Relaxed structures from a DFT study of the Σ93 (825)[11-2] symmetric tilt grain boundary in fcc Cu

They can include metastable forms and reference structures, such as a clean host or a free molecule. Learned potentials proposed many of the starting structures, and made any amorphous part.

One form of the boundary (Cu126), relaxed in r2SCAN:
126
Lattice="4.3793 0 0 0 14.0774 0 0 0 23.864" pbc="T T T"
Cu 2.616 9.687 0.239
Cu 1.823 13.962 0.339
Cu 1.04 4.159 0.406
Cu 0.431 8.563 0.673
Cu 3.22 3.023 1.035
Cu 4.021 12.854 0.952
Cu 2.546 7.375 1.266
Cu 1.869 11.711 1.518
Cu 1.062 1.907 1.576
Cu 0.35 6.223 1.661
Cu 4.057 10.618 2.095
Cu 3.224 0.792 2.237
Cu 2.466 5.052 2.317
Cu 1.93 9.453 2.705
Cu 0.332 3.949 2.786
Cu 1.098 13.733 2.755
Cu 4.115 8.321 2.946
Cu 3.241 12.656 3.473
Cu 2.471 2.845 3.559
Cu 1.741 7.092 3.647
Cu 0.347 1.682 3.915
Cu 3.969 6.011 3.935
Cu 1.093 11.465 3.89
Cu 2.602 0.734 5.085
Cu 4.116 3.784 5.085
Cu 1.867 4.974 5.085
Cu 3.266 8.201 5.085
Cu 1.065 9.246 5.085
Cu 3.279 10.671 5.085
Cu 0.469 13.546 5.085
Cu 3.969 6.011 6.235
Cu 0.347 1.682 6.256
Cu 1.093 11.465 6.281
Cu 1.741 7.092 6.523
Cu 2.471 2.845 6.612
Cu 3.241 12.656 6.697
Cu 4.115 8.321 7.224
Cu 0.332 3.949 7.385
Cu 1.098 13.733 7.416
Cu 1.93 9.453 7.466
Cu 3.224 0.792 7.934
Cu 2.466 5.052 7.854
Cu 4.057 10.618 8.076
Cu 0.35 6.223 8.51
Cu 1.062 1.907 8.595
Cu 1.869 11.711 8.652
Cu 2.546 7.375 8.904
Cu 3.22 3.023 9.135
Cu 4.021 12.854 9.218
Cu 0.431 8.563 9.497
Cu 1.04 4.159 9.764
Cu 1.823 13.962 9.832
Cu 2.616 9.687 9.932
Cu 3.221 5.291 10.255
Cu 3.988 1.004 10.414
Cu 0.422 10.838 10.522
Cu 1.087 6.464 10.836
Cu 1.785 2.127 11.016
Cu 2.595 11.951 11.087
Cu 3.292 7.614 11.267
Cu 3.957 3.239 11.581
Cu 0.391 13.074 11.688
Cu 1.159 8.787 11.847
Cu 1.764 4.39 12.171
Cu 2.556 0.115 12.271
Cu 3.339 9.918 12.338
Cu 3.948 5.515 12.605
Cu 0.358 1.223 12.884
Cu 1.16 11.054 12.967
Cu 1.834 6.703 13.198
Cu 2.51 2.366 13.45
Cu 3.317 12.171 13.508
Cu 4.03 7.854 13.593
Cu 0.322 3.459 14.027
Cu 1.913 9.025 14.249
Cu 1.155 13.286 14.169
Cu 2.449 4.624 14.637
Cu 3.281 0.345 14.687
Cu 4.047 10.128 14.718
Cu 0.264 5.757 14.878
Cu 1.138 1.421 15.405
Cu 1.909 11.232 15.491
Cu 2.638 6.985 15.579
Cu 3.287 2.613 15.822
Cu 4.033 12.396 15.847
Cu 0.41 8.067 15.867
Cu 3.91 0.531 17.017
Cu 1.1 3.406 17.017
Cu 3.314 4.832 17.017
Cu 1.113 5.877 17.017
Cu 2.512 9.103 17.017
Cu 0.263 10.293 17.017
Cu 1.777 13.343 17.017
Cu 3.287 2.613 18.213
Cu 0.41 8.067 18.167
Cu 4.033 12.396 18.188
Cu 2.638 6.985 18.455
Cu 1.909 11.232 18.544
Cu 1.138 1.421 18.629
Cu 0.264 5.757 19.156
Cu 3.281 0.345 19.348
Cu 4.047 10.128 19.317
Cu 2.449 4.624 19.398
Cu 1.913 9.025 19.786
Cu 1.155 13.286 19.866
Cu 0.322 3.459 20.008
Cu 4.03 7.854 20.442
Cu 3.317 12.171 20.527
Cu 2.51 2.366 20.584
Cu 1.834 6.703 20.836
Cu 1.16 11.054 21.067
Cu 0.358 1.223 21.15
Cu 3.948 5.515 21.429
Cu 3.339 9.918 21.696
Cu 2.556 0.115 21.764
Cu 1.764 4.39 21.864
Cu 1.159 8.787 22.187
Cu 0.391 13.074 22.346
Cu 3.957 3.239 22.454
Cu 3.292 7.614 22.768
Cu 2.595 11.951 22.948
Cu 1.785 2.127 23.019
Cu 1.087 6.464 23.199
Cu 0.422 10.838 23.513
Cu 3.988 1.004 23.62
Cu 3.221 5.291 23.779

One form of the boundary (Cu126), relaxed in r2SCAN:
126
Lattice="4.3793 0 0 0 14.0774 0 0 0 23.864" pbc="T T T"
Cu 1.758 12.553 0.107
Cu 1.149 2.88 0.373
Cu 0.367 7.154 0.441
Cu 3.953 11.429 0.542
Cu 3.348 1.748 0.864
Cu 2.581 6.035 1.024
Cu 1.767 10.278 1.132
Cu 1.102 0.575 1.445
Cu 0.405 4.912 1.625
Cu 3.974 9.165 1.697
Cu 3.277 13.502 1.876
Cu 2.612 3.8 2.189
Cu 1.798 8.042 2.298
Cu 1.031 12.329 2.458
Cu 0.426 2.648 2.78
Cu 4.013 6.924 2.881
Cu 3.23 11.198 2.949
Cu 2.621 1.524 3.214
Cu 1.831 5.815 3.493
Cu 1.03 10.061 3.577
Cu 0.357 0.336 3.808
Cu 4.059 4.672 4.059
Cu 3.252 8.945 4.118
Cu 2.54 13.261 4.203
Cu 1.868 3.579 4.635
Cu 1.034 7.829 4.779
Cu 0.277 12.09 4.859
Cu 4.121 2.414 5.245
Cu 3.288 6.693 5.297
Cu 2.523 10.987 5.327
Cu 1.927 1.282 5.487
Cu 1.052 5.616 6.014
Cu 0.282 9.883 6.101
Cu 3.932 0.053 6.19
Cu 3.283 4.425 6.432
Cu 2.537 8.719 6.456
Cu 1.782 13.048 6.477
Cu 1.081 1.16 7.627
Cu 3.259 2.206 7.627
Cu 1.092 3.631 7.627
Cu 2.658 6.506 7.627
Cu 0.413 7.772 7.627
Cu 1.928 10.821 7.627
Cu 4.058 12.013 7.627
Cu 3.283 4.425 8.822
Cu 2.537 8.719 8.798
Cu 1.782 13.048 8.777
Cu 3.932 0.053 9.064
Cu 1.052 5.616 9.239
Cu 0.282 9.883 9.153
Cu 1.927 1.282 9.767
Cu 2.523 10.987 9.926
Cu 4.121 2.414 10.009
Cu 3.288 6.693 9.957
Cu 0.277 12.09 10.395
Cu 1.034 7.829 10.475
Cu 1.868 3.579 10.619
Cu 3.252 8.945 11.136
Cu 2.54 13.261 11.051
Cu 4.059 4.672 11.194
Cu 0.357 0.336 11.446
Cu 1.03 10.061 11.676
Cu 1.831 5.815 11.76
Cu 2.621 1.524 12.039
Cu 3.23 11.198 12.305
Cu 4.013 6.924 12.373
Cu 0.426 2.648 12.474
Cu 1.031 12.329 12.796
Cu 1.798 8.042 12.956
Cu 2.612 3.8 13.064
Cu 3.277 13.502 13.377
Cu 0.405 4.912 13.629
Cu 3.974 9.165 13.557
Cu 1.102 0.575 13.809
Cu 1.767 10.278 14.121
Cu 2.581 6.035 14.23
Cu 3.348 1.748 14.39
Cu 3.953 11.429 14.712
Cu 0.367 7.154 14.813
Cu 1.149 2.88 14.881
Cu 1.758 12.553 15.146
Cu 2.548 8.262 15.425
Cu 3.349 4.016 15.509
Cu 4.023 13.742 15.74
Cu 0.32 9.405 15.992
Cu 1.839 0.816 16.135
Cu 1.128 5.133 16.05
Cu 2.511 10.498 16.567
Cu 3.345 6.248 16.711
Cu 4.102 1.987 16.791
Cu 1.091 7.385 17.229
Cu 0.259 11.663 17.177
Cu 1.857 3.09 17.259
Cu 2.453 12.796 17.419
Cu 3.327 8.462 17.946
Cu 4.098 4.194 18.033
Cu 0.447 14.024 18.122
Cu 2.598 1.029 18.409
Cu 1.842 5.358 18.388
Cu 1.096 9.653 18.364
Cu 0.321 2.065 19.559
Cu 2.451 3.256 19.559
Cu 3.966 6.306 19.559
Cu 1.721 7.571 19.559
Cu 3.287 10.446 19.559
Cu 1.121 11.872 19.559
Cu 3.298 12.917 19.559
Cu 2.598 1.029 20.709
Cu 1.842 5.358 20.73
Cu 1.096 9.653 20.754
Cu 0.447 14.024 20.996
Cu 4.098 4.194 21.085
Cu 3.327 8.462 21.171
Cu 2.453 12.796 21.699
Cu 1.857 3.09 21.858
Cu 1.091 7.385 21.889
Cu 0.259 11.663 21.941
Cu 4.102 1.987 22.327
Cu 3.345 6.248 22.407
Cu 2.511 10.498 22.551
Cu 1.839 0.816 22.983
Cu 1.128 5.133 23.068
Cu 0.32 9.405 23.126
Cu 4.023 13.742 23.378
Cu 3.349 4.016 23.608
Cu 2.548 8.262 23.692

One form of the boundary (Cu128), relaxed in r2SCAN:
128
Lattice="4.3793 0 0 0 14.0774 0 0 0 24.2795" pbc="T T T"
Cu 2.407 9.554 0.086
Cu 0.913 4.077 0.42
Cu 1.655 13.877 0.354
Cu 0.22 8.409 0.558
Cu 3.842 12.765 0.946
Cu 3.072 2.948 1.091
Cu 2.378 7.247 1.168
Cu 1.676 11.609 1.444
Cu 0.922 1.822 1.618
Cu 0.216 6.12 1.657
Cu 3.861 10.476 1.897
Cu 3.059 0.732 2.299
Cu 2.354 4.973 2.349
Cu 1.669 9.291 2.464
Cu 0.216 3.843 2.803
Cu 0.92 13.638 2.776
Cu 3.912 8.179 2.887
Cu 3.069 12.566 3.407
Cu 1.693 7.011 3.643
Cu 2.356 2.818 3.731
Cu 0.885 11.322 3.791
Cu 0.216 1.577 3.977
Cu 3.93 5.89 3.972
Cu 3.113 10.225 4.205
Cu 1.135 9.038 4.983
Cu 2.457 0.578 5.077
Cu 4.205 3.73 5.15
Cu 3.369 8.023 5.156
Cu 0.26 13.389 5.153
Cu 1.949 4.979 5.289
Cu 2.15 11.945 5.789
Cu 4.368 10.8 6.129
Cu 0.384 1.618 6.326
Cu 4.137 6.012 6.303
Cu 2.558 2.778 6.693
Cu 1.874 7.152 6.693
Cu 4.278 8.464 7.297
Cu 3.723 12.818 7.28
Cu 2.107 9.719 7.353
Cu 0.458 3.946 7.454
Cu 1.488 13.861 7.462
Cu 2.607 5.089 7.932
Cu 3.5 0.927 8.251
Cu 4.268 10.682 8.468
Cu 0.493 6.301 8.584
Cu 1.269 1.983 8.735
Cu 2.047 11.823 8.818
Cu 2.709 7.5 8.994
Cu 3.402 3.136 9.292
Cu 0.582 8.63 9.631
Cu 4.274 12.96 9.575
Cu 1.211 4.256 9.851
Cu 2.032 14.06 10.037
Cu 2.728 9.769 10.115
Cu 3.397 5.418 10.34
Cu 4.195 1.117 10.657
Cu 0.591 10.907 10.798
Cu 1.263 6.578 10.916
Cu 1.972 2.23 11.179
Cu 2.747 12.03 11.316
Cu 3.453 7.728 11.405
Cu 4.148 3.369 11.696
Cu 1.296 8.869 12.035
Cu 0.567 13.157 11.963
Cu 1.972 4.524 12.226
Cu 2.725 0.201 12.494
Cu 3.466 10 12.56
Cu 4.159 5.668 12.698
Cu 0.537 1.312 13.085
Cu 1.308 11.129 13.231
Cu 2.001 6.83 13.308
Cu 2.703 2.468 13.583
Cu 4.163 7.958 13.796
Cu 3.458 12.256 13.757
Cu 0.518 3.601 14.037
Cu 1.321 13.345 14.438
Cu 2.025 9.104 14.488
Cu 2.71 4.786 14.604
Cu 3.46 0.44 14.915
Cu 4.163 10.234 14.943
Cu 0.467 5.898 15.027
Cu 1.311 1.511 15.546
Cu 2.686 7.066 15.783
Cu 3.494 2.755 15.931
Cu 2.024 11.259 15.871
Cu 0.45 8.188 16.112
Cu 4.163 12.5 16.116
Cu 1.267 3.852 16.344
Cu 3.245 5.04 17.123
Cu 1.922 13.5 17.217
Cu 4.12 0.688 17.293
Cu 1.01 6.054 17.296
Cu 0.174 10.347 17.29
Cu 2.43 9.099 17.428
Cu 2.229 2.133 17.929
Cu 0.011 3.277 18.269
Cu 0.242 8.065 18.443
Cu 3.996 12.459 18.465
Cu 2.505 6.925 18.833
Cu 1.821 11.299 18.833
Cu 0.657 1.26 19.42
Cu 0.101 5.614 19.437
Cu 2.272 4.358 19.493
Cu 2.892 0.216 19.602
Cu 3.922 10.132 19.594
Cu 1.772 8.989 20.071
Cu 0.88 13.151 20.391
Cu 0.111 3.395 20.608
Cu 3.887 7.776 20.724
Cu 3.11 12.094 20.875
Cu 2.332 2.254 20.958
Cu 1.67 6.578 21.134
Cu 0.977 10.942 21.432
Cu 0.106 1.117 21.715
Cu 3.798 5.448 21.77
Cu 3.168 9.822 21.991
Cu 2.347 0.017 22.177
Cu 1.651 4.309 22.255
Cu 0.982 8.659 22.48
Cu 0.185 12.96 22.796
Cu 3.788 3.17 22.938
Cu 3.116 7.499 23.056
Cu 2.407 11.848 23.319
Cu 1.632 2.047 23.456
Cu 0.926 6.35 23.545
Cu 0.231 10.709 23.836
Cu 3.812 0.92 24.103
Cu 3.084 5.209 24.175

One form of the boundary (Cu126), relaxed in r2SCAN:
126
Lattice="4.3793 0 0 0 14.0774 0 0 0 23.8069" pbc="T T T"
Cu 3.626 10.202 0.067
Cu 2.918 0.455 0.331
Cu 2.204 4.775 0.556
Cu 1.444 9.07 0.609
Cu 0.759 13.41 0.811
Cu 0.021 3.651 1.069
Cu 3.635 7.938 1.213
Cu 2.909 12.28 1.414
Cu 2.178 2.476 1.631
Cu 1.456 6.803 1.784
Cu 0.716 11.134 1.859
Cu 0.03 1.336 2.128
Cu 3.625 5.669 2.448
Cu 2.861 10.011 2.46
Cu 2.272 0.236 2.848
Cu 1.479 4.523 3.028
Cu 0.72 8.903 3.002
Cu 0.078 13.207 3.154
Cu 3.675 3.296 3.38
Cu 2.862 7.846 3.607
Cu 2.103 11.989 3.835
Cu 1.357 2.152 4.058
Cu 0.716 6.668 4.117
Cu 4.316 10.913 4.167
Cu 1.409 0.003 5.323
Cu 3.574 1.485 5.323
Cu 2.509 3.814 5.323
Cu 0.349 4.529 5.323
Cu 2.869 6.149 5.323
Cu 4.366 8.689 5.323
Cu 2.156 9.888 5.323
Cu 3.615 13.077 5.323
Cu 0.716 6.668 6.529
Cu 4.316 10.913 6.479
Cu 1.357 2.152 6.588
Cu 2.103 11.989 6.811
Cu 2.862 7.846 7.039
Cu 3.675 3.296 7.266
Cu 0.078 13.207 7.492
Cu 1.479 4.523 7.618
Cu 0.72 8.903 7.644
Cu 2.272 0.236 7.797
Cu 3.625 5.669 8.198
Cu 2.861 10.011 8.185
Cu 0.03 1.336 8.518
Cu 0.716 11.134 8.787
Cu 1.456 6.803 8.862
Cu 2.178 2.476 9.015
Cu 2.909 12.28 9.232
Cu 3.635 7.938 9.433
Cu 0.021 3.651 9.576
Cu 0.759 13.41 9.835
Cu 1.444 9.07 10.037
Cu 2.204 4.775 10.089
Cu 2.918 0.455 10.315
Cu 3.626 10.202 10.579
Cu 0.004 5.91 10.681
Cu 0.735 1.596 10.915
Cu 1.46 11.344 11.143
Cu 2.19 7.039 11.275
Cu 2.919 2.733 11.406
Cu 3.644 12.482 11.635
Cu 4.375 8.167 11.868
Cu 0.754 3.875 11.97
Cu 1.461 13.623 12.234
Cu 2.935 5.008 12.512
Cu 2.176 9.302 12.46
Cu 3.62 0.667 12.715
Cu 4.358 10.426 12.973
Cu 0.744 6.139 13.117
Cu 1.47 1.798 13.318
Cu 2.201 11.601 13.534
Cu 2.923 7.275 13.688
Cu 3.664 2.944 13.763
Cu 4.349 12.742 14.031
Cu 1.518 4.067 14.364
Cu 0.755 8.409 14.351
Cu 2.107 13.841 14.752
Cu 3.66 5.175 14.905
Cu 2.9 9.554 14.931
Cu 4.302 0.87 15.057
Cu 0.704 10.782 15.283
Cu 1.517 6.231 15.511
Cu 2.277 2.089 15.738
Cu 3.663 7.409 16.02
Cu 3.022 11.925 15.961
Cu 0.064 3.165 16.07
Cu 0.765 1.001 17.226
Cu 2.223 4.19 17.226
Cu 0.013 5.389 17.226
Cu 1.51 7.928 17.226
Cu 4.031 9.549 17.226
Cu 1.87 10.264 17.226
Cu 0.805 12.593 17.226
Cu 2.97 14.075 17.226
Cu 0.064 3.165 18.382
Cu 3.663 7.409 18.432
Cu 3.022 11.925 18.491
Cu 2.277 2.089 18.715
Cu 1.517 6.231 18.942
Cu 0.704 10.782 19.169
Cu 4.302 0.87 19.396
Cu 3.66 5.175 19.548
Cu 2.9 9.554 19.522
Cu 2.107 13.841 19.701
Cu 1.518 4.067 20.089
Cu 0.755 8.409 20.102
Cu 4.349 12.742 20.422
Cu 3.664 2.944 20.69
Cu 2.923 7.275 20.765
Cu 2.201 11.601 20.919
Cu 1.47 1.798 21.135
Cu 0.744 6.139 21.336
Cu 4.358 10.426 21.48
Cu 3.62 0.667 21.738
Cu 2.935 5.008 21.94
Cu 2.176 9.302 21.993
Cu 1.461 13.623 22.218
Cu 0.754 3.875 22.483
Cu 4.375 8.167 22.584
Cu 3.644 12.482 22.818
Cu 2.919 2.733 23.046
Cu 2.19 7.039 23.178
Cu 1.46 11.344 23.31
Cu 0.735 1.596 23.538
Cu 0.004 5.91 23.772

The cleaved cell (Cu126), relaxed in r2SCAN:
126
Lattice="4.3793 0 0 0 14.0774 0 0 0 36.864" pbc="T T F"
Cu 3.98 6.041 6.906
Cu 0.346 1.746 7.055
Cu 1.114 11.516 7.208
Cu 1.796 7.142 7.36
Cu 2.534 2.842 7.531
Cu 3.306 12.631 7.676
Cu 4.005 8.295 7.837
Cu 0.334 3.973 8.026
Cu 1.105 13.763 8.166
Cu 1.821 9.431 8.333
Cu 2.501 5.077 8.573
Cu 3.266 0.79 8.736
Cu 4.003 10.552 8.863
Cu 0.347 6.224 9.176
Cu 1.088 1.928 9.343
Cu 1.85 11.714 9.478
Cu 2.545 7.39 9.69
Cu 3.263 3.064 9.915
Cu 4.035 12.857 10.049
Cu 0.373 8.545 10.22
Cu 1.06 4.193 10.473
Cu 1.832 13.987 10.613
Cu 2.575 9.685 10.744
Cu 3.237 5.324 10.995
Cu 4.007 1.031 11.188
Cu 0.389 10.825 11.308
Cu 1.069 6.476 11.549
Cu 1.797 2.163 11.757
Cu 2.572 11.96 11.871
Cu 3.274 7.622 12.042
Cu 3.976 3.272 12.331
Cu 0.388 13.086 12.473
Cu 1.125 8.784 12.604
Cu 1.774 4.418 12.908
Cu 2.56 0.142 13.039
Cu 3.314 9.923 13.123
Cu 3.953 5.533 13.357
Cu 0.368 1.246 13.644
Cu 1.14 11.061 13.748
Cu 1.819 6.712 13.942
Cu 2.52 2.392 14.199
Cu 3.305 12.183 14.276
Cu 4.014 7.859 14.362
Cu 0.33 3.479 14.774
Cu 1.155 13.303 14.94
Cu 1.891 9.028 15.009
Cu 3.288 0.365 15.449
Cu 2.452 4.639 15.39
Cu 4.028 10.13 15.485
Cu 0.262 5.764 15.631
Cu 1.146 1.445 16.16
Cu 2.631 6.992 16.33
Cu 1.897 11.24 16.258
Cu 3.298 2.631 16.577
Cu 0.401 8.067 16.628
Cu 4.024 12.404 16.605
Cu 3.918 0.544 17.78
Cu 1.108 3.415 17.791
Cu 3.313 4.844 17.78
Cu 1.111 5.882 17.767
Cu 2.499 9.101 17.782
Cu 0.249 10.292 17.773
Cu 1.779 13.357 17.783
Cu 0.402 8.061 18.921
Cu 4.035 12.402 18.944
Cu 3.306 2.628 18.975
Cu 2.632 6.981 19.216
Cu 1.908 11.233 19.28
Cu 1.158 1.431 19.387
Cu 0.274 5.753 19.909
Cu 3.301 0.359 20.114
Cu 4.036 10.122 20.06
Cu 2.466 4.632 20.174
Cu 1.902 9.019 20.537
Cu 1.17 13.294 20.616
Cu 0.347 3.468 20.781
Cu 4.023 7.845 21.189
Cu 3.319 12.173 21.271
Cu 2.536 2.382 21.352
Cu 1.828 6.699 21.603
Cu 1.153 11.049 21.798
Cu 0.383 1.238 21.909
Cu 3.964 5.521 22.189
Cu 3.324 9.911 22.422
Cu 2.573 0.132 22.522
Cu 1.784 4.408 22.653
Cu 1.133 8.77 22.942
Cu 0.401 13.077 23.079
Cu 3.99 3.262 23.224
Cu 3.281 7.607 23.508
Cu 2.589 11.953 23.672
Cu 1.813 2.157 23.791
Cu 1.082 6.467 23.996
Cu 0.406 10.819 24.227
Cu 4.019 1.024 24.361
Cu 3.252 5.316 24.555
Cu 2.581 9.675 24.796
Cu 1.835 13.981 24.948
Cu 1.067 4.19 25.092
Cu 0.376 8.528 25.328
Cu 4.035 12.849 25.517
Cu 3.267 3.057 25.657
Cu 2.541 7.379 25.877
Cu 1.854 11.718 26.082
Cu 1.092 1.929 26.218
Cu 0.353 6.234 26.398
Cu 4.043 10.586 26.63
Cu 3.296 0.802 26.78
Cu 2.543 5.1 26.945
Cu 1.846 9.439 27.169
Cu 1.116 13.739 27.353
Cu 0.36 3.954 27.496
Cu 4.026 8.271 27.694
Cu 3.28 12.585 27.967
Cu 2.531 2.813 28.099
Cu 1.794 7.119 28.296
Cu 1.11 11.471 28.513
Cu 0.369 1.709 28.667
Cu 3.997 6.008 28.833
Cu 3.301 10.342 29.023
Cu 2.57 0.579 29.157
Cu 1.81 4.869 29.315
Cu 1.096 9.19 29.502
Cu 0.379 13.546 29.631
Cu 3.997 3.769 29.778
Cu 3.28 8.085 29.958

The cleaved cell (Cu126), relaxed in r2SCAN:
126
Lattice="4.3793 0 0 0 14.0774 0 0 0 36.864" pbc="T T F"
Cu 3.985 3.852 6.027
Cu 1.8 4.927 6.489
Cu 3.994 6.078 6.993
Cu 0.322 1.783 7.205
Cu 1.815 7.188 7.512
Cu 2.504 2.82 7.662
Cu 4.021 8.318 8.035
Cu 0.348 3.992 8.284
Cu 1.069 13.809 8.411
Cu 1.848 9.454 8.539
Cu 2.539 5.118 8.823
Cu 3.25 0.783 8.908
Cu 4.056 10.6 9.047
Cu 0.36 6.265 9.361
Cu 1.077 1.923 9.525
Cu 1.859 11.741 9.562
Cu 2.562 7.413 9.864
Cu 3.248 3.054 10.097
Cu 4.026 12.838 10.146
Cu 0.401 8.569 10.389
Cu 1.058 4.191 10.658
Cu 1.835 13.964 10.764
Cu 2.608 9.724 10.893
Cu 3.252 5.331 11.184
Cu 3.997 1.013 11.362
Cu 0.429 10.856 11.458
Cu 1.094 6.488 11.731
Cu 1.791 2.147 11.938
Cu 2.603 11.976 12.022
Cu 3.303 7.639 12.203
Cu 3.975 3.26 12.512
Cu 0.4 13.09 12.626
Cu 1.16 8.801 12.756
Cu 1.78 4.415 13.076
Cu 2.563 0.137 13.206
Cu 3.35 9.94 13.27
Cu 3.968 5.536 13.523
Cu 0.37 1.24 13.823
Cu 1.175 11.074 13.901
Cu 1.847 6.722 14.11
Cu 2.524 2.385 14.376
Cu 3.334 12.191 14.447
Cu 4.045 7.871 14.512
Cu 0.34 3.478 14.949
Cu 1.174 13.303 15.11
Cu 1.928 9.041 15.161
Cu 2.468 4.643 15.548
Cu 3.3 0.362 15.621
Cu 4.062 10.14 15.639
Cu 0.282 5.772 15.787
Cu 1.158 1.44 16.339
Cu 1.925 11.244 16.42
Cu 2.662 7.001 16.5
Cu 3.308 2.627 16.75
Cu 0.438 8.074 16.775
Cu 4.048 12.406 16.779
Cu 3.332 4.839 17.932
Cu 1.132 5.874 17.917
Cu 2.524 9.108 17.949
Cu 0.277 10.292 17.932
Cu 1.794 13.359 17.937
Cu 3.934 0.542 17.952
Cu 1.123 3.41 17.97
Cu 3.319 2.622 19.146
Cu 0.409 8.054 19.065
Cu 4.045 12.4 19.119
Cu 2.639 6.976 19.372
Cu 1.915 11.239 19.457
Cu 1.175 1.428 19.565
Cu 0.28 5.745 20.058
Cu 4.04 10.116 20.214
Cu 3.32 0.36 20.286
Cu 2.473 4.627 20.328
Cu 1.901 9.012 20.689
Cu 1.184 13.298 20.782
Cu 0.361 3.465 20.947
Cu 4.025 7.837 21.332
Cu 3.327 12.171 21.443
Cu 2.556 2.385 21.528
Cu 1.831 6.691 21.753
Cu 1.155 11.044 21.957
Cu 0.405 1.243 22.089
Cu 3.973 5.513 22.343
Cu 3.321 9.899 22.572
Cu 2.593 0.136 22.692
Cu 1.801 4.407 22.812
Cu 1.126 8.755 23.09
Cu 0.416 13.079 23.242
Cu 4.013 3.267 23.401
Cu 3.275 7.593 23.651
Cu 2.592 11.946 23.834
Cu 1.84 2.166 23.972
Cu 1.08 6.452 24.155
Cu 0.402 10.803 24.373
Cu 4.048 1.034 24.539
Cu 3.259 5.309 24.727
Cu 2.573 9.652 24.937
Cu 1.86 13.993 25.105
Cu 1.092 4.191 25.268
Cu 0.367 8.501 25.476
Cu 4.05 12.848 25.656
Cu 3.3 3.074 25.838
Cu 2.538 7.348 26.03
Cu 1.849 11.708 26.217
Cu 1.124 1.958 26.403
Cu 0.362 6.199 26.569
Cu 4.031 10.555 26.768
Cu 3.319 0.822 26.947
Cu 2.531 5.069 27.172
Cu 1.84 9.411 27.306
Cu 1.129 13.757 27.494
Cu 0.369 3.965 27.735
Cu 4.023 8.265 27.849
Cu 3.32 12.612 28.032
Cu 2.579 2.839 28.264
Cu 1.786 7.105 28.459
Cu 1.127 11.461 28.58
Cu 0.393 1.706 28.792
Cu 3.974 6.025 28.902
Cu 3.274 10.325 29.192
Cu 2.584 0.585 29.327
Cu 1.097 9.187 29.693
Cu 0.391 13.54 29.868
Cu 3.294 8.088 30.118
Cu 2.576 12.406 30.373
Cu 0.389 11.289 30.837
